Relaxed structures from a DFT study of CH3NH2 adsorbed on Sc/Si-terminated ScSi(010) (axes c < a < b)

They can include metastable forms and reference structures, such as a clean host or a free molecule. Learned potentials proposed many of the starting structures, and made any amorphous part.

A slab (CH5NSc32Si32), relaxed in rev-vdW-DF2 with the first 32 atoms held:
71
Lattice="10.8048 0 0 -0.896 10.7675 0 0 0 25" pbc="T T F"
Sc 0.619 0.673 6
Sc 6.022 0.673 6
Sc 3.096 3.365 6
Sc 8.499 3.365 6
Sc 0.171 6.057 6
Sc 5.574 6.057 6
Sc 2.648 8.749 6
Sc 8.051 8.749 6
Si 3.321 0.673 6.562
Si 8.723 0.673 6.562
Si 0.395 3.365 6.562
Si 5.798 3.365 6.562
Si 2.873 6.057 6.562
Si 8.275 6.057 6.562
Si -0.053 8.749 6.562
Si 5.35 8.749 6.562
Si 4.559 2.019 8.182
Si 9.961 2.019 8.182
Si 1.634 4.711 8.182
Si 7.036 4.711 8.182
Si 4.111 7.403 8.182
Si 9.514 7.403 8.182
Si 1.186 10.095 8.182
Si 6.588 10.095 8.182
Sc 1.858 2.019 8.744
Sc 7.26 2.019 8.744
Sc 4.335 4.711 8.744
Sc 9.738 4.711 8.744
Sc 1.41 7.403 8.744
Sc 6.812 7.403 8.744
Sc 3.887 10.095 8.744
Sc 9.289 10.095 8.744
Sc 4.56 2.018 10.94
Sc 9.963 2.022 10.938
Sc 1.631 4.709 10.938
Sc 7.034 4.712 10.939
Sc 4.108 7.4 10.94
Sc 9.513 7.405 10.939
Sc 1.187 10.094 10.94
Sc 6.59 10.098 10.94
Si 1.859 2.018 11.492
Si 7.26 2.019 11.495
Si 4.335 4.712 11.495
Si 9.736 4.713 11.493
Si 1.409 7.403 11.495
Si 6.809 7.406 11.504
Si 3.89 10.092 11.506
Si 9.289 10.094 11.495
Si 0.62 0.674 13.156
Si 6.021 0.679 13.159
Si 3.096 3.365 13.156
Si 8.498 3.367 13.157
Si 0.169 6.057 13.157
Si 5.573 6.054 13.158
Si 2.643 8.749 13.159
Si 8.053 8.75 13.158
Sc 3.314 0.679 13.568
Sc 8.729 0.681 13.563
Sc 0.395 3.365 13.574
Sc 5.797 3.365 13.575
Sc 2.865 6.05 13.563
Sc 8.278 6.054 13.568
Sc -0.053 8.749 13.575
Sc 5.351 8.748 13.645
N 5.177 8.906 15.974
H 4.187 8.704 16.156
H 5.293 9.91 16.157
H 5.897 7.04 16.637
H 7.098 8.349 16.637
C 6.05 8.105 16.86
H 5.854 8.285 17.929

A slab (CH5NSc32Si32), relaxed in rev-vdW-DF2 with the first 32 atoms held:
71
Lattice="10.8048 0 0 -0.896 10.7675 0 0 0 25" pbc="T T F"
Sc 0.619 0.673 6
Sc 6.022 0.673 6
Sc 3.096 3.365 6
Sc 8.499 3.365 6
Sc 0.171 6.057 6
Sc 5.574 6.057 6
Sc 2.648 8.749 6
Sc 8.051 8.749 6
Si 3.321 0.673 6.562
Si 8.723 0.673 6.562
Si 0.395 3.365 6.562
Si 5.798 3.365 6.562
Si 2.873 6.057 6.562
Si 8.275 6.057 6.562
Si -0.053 8.749 6.562
Si 5.35 8.749 6.562
Si 4.559 2.019 8.182
Si 9.961 2.019 8.182
Si 1.634 4.711 8.182
Si 7.036 4.711 8.182
Si 4.111 7.403 8.182
Si 9.514 7.403 8.182
Si 1.186 10.095 8.182
Si 6.588 10.095 8.182
Sc 1.858 2.019 8.744
Sc 7.26 2.019 8.744
Sc 4.335 4.711 8.744
Sc 9.738 4.711 8.744
Sc 1.41 7.403 8.744
Sc 6.812 7.403 8.744
Sc 3.887 10.095 8.744
Sc 9.289 10.095 8.744
Sc 4.561 2.018 10.94
Sc 9.964 2.022 10.938
Sc 1.631 4.707 10.938
Sc 7.035 4.712 10.94
Sc 4.108 7.399 10.941
Sc 9.513 7.404 10.94
Sc 1.187 10.093 10.94
Sc 6.592 10.097 10.941
Si 1.86 2.018 11.493
Si 7.261 2.019 11.494
Si 4.336 4.711 11.494
Si 9.736 4.712 11.493
Si 1.41 7.403 11.494
Si 6.81 7.404 11.505
Si 3.89 10.092 11.505
Si 9.29 10.095 11.494
Si 0.621 0.674 13.156
Si 6.023 0.676 13.158
Si 3.097 3.364 13.156
Si 8.5 3.366 13.156
Si 0.171 6.057 13.156
Si 5.575 6.051 13.157
Si 2.644 8.749 13.157
Si 8.055 8.75 13.157
Sc 3.316 0.678 13.569
Sc 8.73 0.68 13.564
Sc 0.396 3.365 13.574
Sc 5.799 3.364 13.575
Sc 2.867 6.05 13.562
Sc 8.281 6.052 13.569
Sc -0.053 8.749 13.574
Sc 5.347 8.744 13.642
N 5.44 8.829 15.973
H 6.432 8.684 16.193
H 5.231 9.81 16.194
H 4.848 6.883 16.518
H 3.539 8.093 16.5
C 4.59 7.921 16.774
H 4.709 8.066 17.86

A slab (CH5NSc32Si32), relaxed in rev-vdW-DF2 with the first 32 atoms held:
71
Lattice="10.8048 0 0 -0.896 10.7675 0 0 0 25" pbc="T T F"
Sc 0.619 0.673 6
Sc 6.022 0.673 6
Sc 3.096 3.365 6
Sc 8.499 3.365 6
Sc 0.171 6.057 6
Sc 5.574 6.057 6
Sc 2.648 8.749 6
Sc 8.051 8.749 6
Si 3.321 0.673 6.562
Si 8.723 0.673 6.562
Si 0.395 3.365 6.562
Si 5.798 3.365 6.562
Si 2.873 6.057 6.562
Si 8.275 6.057 6.562
Si -0.053 8.749 6.562
Si 5.35 8.749 6.562
Si 4.559 2.019 8.182
Si 9.961 2.019 8.182
Si 1.634 4.711 8.182
Si 7.036 4.711 8.182
Si 4.111 7.403 8.182
Si 9.514 7.403 8.182
Si 1.186 10.095 8.182
Si 6.588 10.095 8.182
Sc 1.858 2.019 8.744
Sc 7.26 2.019 8.744
Sc 4.335 4.711 8.744
Sc 9.738 4.711 8.744
Sc 1.41 7.403 8.744
Sc 6.812 7.403 8.744
Sc 3.887 10.095 8.744
Sc 9.289 10.095 8.744
Sc 4.556 2.016 10.938
Sc 9.96 2.02 10.94
Sc 1.633 4.712 10.94
Sc 7.033 4.707 10.941
Sc 4.112 7.401 10.94
Sc 9.517 7.406 10.941
Sc 1.189 10.098 10.938
Sc 6.59 10.094 10.94
Si 1.856 2.02 11.493
Si 7.26 2.019 11.494
Si 4.335 4.71 11.494
Si 9.735 4.713 11.505
Si 1.41 7.402 11.494
Si 6.815 7.401 11.505
Si 3.889 10.093 11.493
Si 9.289 10.094 11.494
Si 0.619 0.673 13.156
Si 6.021 0.671 13.156
Si 3.095 3.364 13.156
Si 8.498 3.361 13.157
Si 0.177 6.056 13.157
Si 5.57 6.055 13.157
Si 2.649 8.748 13.156
Si 8.05 8.754 13.157
Sc 3.32 0.672 13.574
Sc 8.722 0.673 13.575
Sc 0.4 3.36 13.569
Sc 5.791 3.357 13.564
Sc 2.873 6.056 13.575
Sc 8.279 6.06 13.642
Sc -0.047 8.755 13.563
Sc 5.344 8.753 13.569
N 8.193 5.96 15.972
H 8.412 4.981 16.188
H 7.198 6.094 16.192
H 10.086 6.705 16.514
H 8.773 7.91 16.516
C 9.032 6.874 16.777
H 8.904 6.731 17.862

A slab (CH5NSc32Si32), relaxed in rev-vdW-DF2 with the first 32 atoms held:
71
Lattice="10.8048 0 0 -0.896 10.7675 0 0 0 25" pbc="T T F"
Sc 0.619 0.673 6
Sc 6.022 0.673 6
Sc 3.096 3.365 6
Sc 8.499 3.365 6
Sc 0.171 6.057 6
Sc 5.574 6.057 6
Sc 2.648 8.749 6
Sc 8.051 8.749 6
Si 3.321 0.673 6.562
Si 8.723 0.673 6.562
Si 0.395 3.365 6.562
Si 5.798 3.365 6.562
Si 2.873 6.057 6.562
Si 8.275 6.057 6.562
Si -0.053 8.749 6.562
Si 5.35 8.749 6.562
Si 4.559 2.019 8.182
Si 9.961 2.019 8.182
Si 1.634 4.711 8.182
Si 7.036 4.711 8.182
Si 4.111 7.403 8.182
Si 9.514 7.403 8.182
Si 1.186 10.095 8.182
Si 6.588 10.095 8.182
Sc 1.858 2.019 8.744
Sc 7.26 2.019 8.744
Sc 4.335 4.711 8.744
Sc 9.738 4.711 8.744
Sc 1.41 7.403 8.744
Sc 6.812 7.403 8.744
Sc 3.887 10.095 8.744
Sc 9.289 10.095 8.744
Sc 4.562 2.022 10.938
Sc 9.963 2.018 10.94
Sc 1.633 4.712 10.94
Sc 7.034 4.708 10.938
Sc 4.111 7.404 10.94
Sc 9.511 7.4 10.941
Sc 1.189 10.098 10.941
Sc 6.59 10.093 10.94
Si 1.857 2.019 11.494
Si 7.262 2.017 11.493
Si 4.334 4.712 11.493
Si 9.738 4.711 11.494
Si 1.408 7.405 11.505
Si 6.813 7.403 11.494
Si 3.887 10.094 11.494
Si 9.292 10.093 11.505
Si 0.619 0.678 13.157
Si 6.023 0.673 13.156
Si 3.096 3.365 13.156
Si 8.498 3.363 13.156
Si 0.17 6.053 13.157
Si 5.573 6.056 13.156
Si 2.655 8.748 13.157
Si 8.048 8.747 13.158
Sc 3.327 0.679 13.563
Sc 8.718 0.677 13.569
Sc 0.395 3.366 13.575
Sc 5.797 3.364 13.574
Sc 8.268 6.049 13.564
Sc 2.878 6.052 13.569
Sc 5.351 8.748 13.575
Sc -0.049 8.752 13.642
N -0.127 8.656 15.972
H 0.092 7.676 16.189
H 9.685 8.79 16.196
H 1.769 9.4 16.506
H 0.457 10.605 16.512
C 0.717 9.57 16.773
H 0.592 9.429 17.859
